Relaxed structures: Ag3Sn with Co on 4 of 18 Ag sites

The cell and atoms relaxed within their starting symmetry. The learned potential PET-MAD chose the sites of any additives.

The crystal (Ag14Co4Sn6), relaxed in r2SCAN:
{"group": "P-1", "cell": {"a": 6.976, "b": 7.607, "c": 9.09, "alpha": 79.26, "beta": 86.29, "gamma": 64.19}, "sites": [["Ag", "2i", 0.1193, 0.1982, 0.0569], ["Ag", "2i", 0.1983, 0.5256, 0.4712], ["Ag", "2i", 0.2036, 0.1457, 0.6057], ["Ag", "2i", 0.3087, 0.4791, 0.0353], ["Ag", "2i", 0.3683, 0.1877, 0.3073], ["Ag", "2i", 0.4431, 0.5301, 0.7203], ["Ag", "2i", 0.4789, 0.1449, 0.8593], ["Co", "2i", 0.0218, 0.8769, 0.652], ["Co", "2i", 0.1293, 0.8202, 0.1953], ["Sn", "2i", 0.0462, 0.4821, 0.7706], ["Sn", "2i", 0.2592, 0.8715, 0.8947], ["Sn", "2i", 0.3459, 0.8219, 0.4433]]}
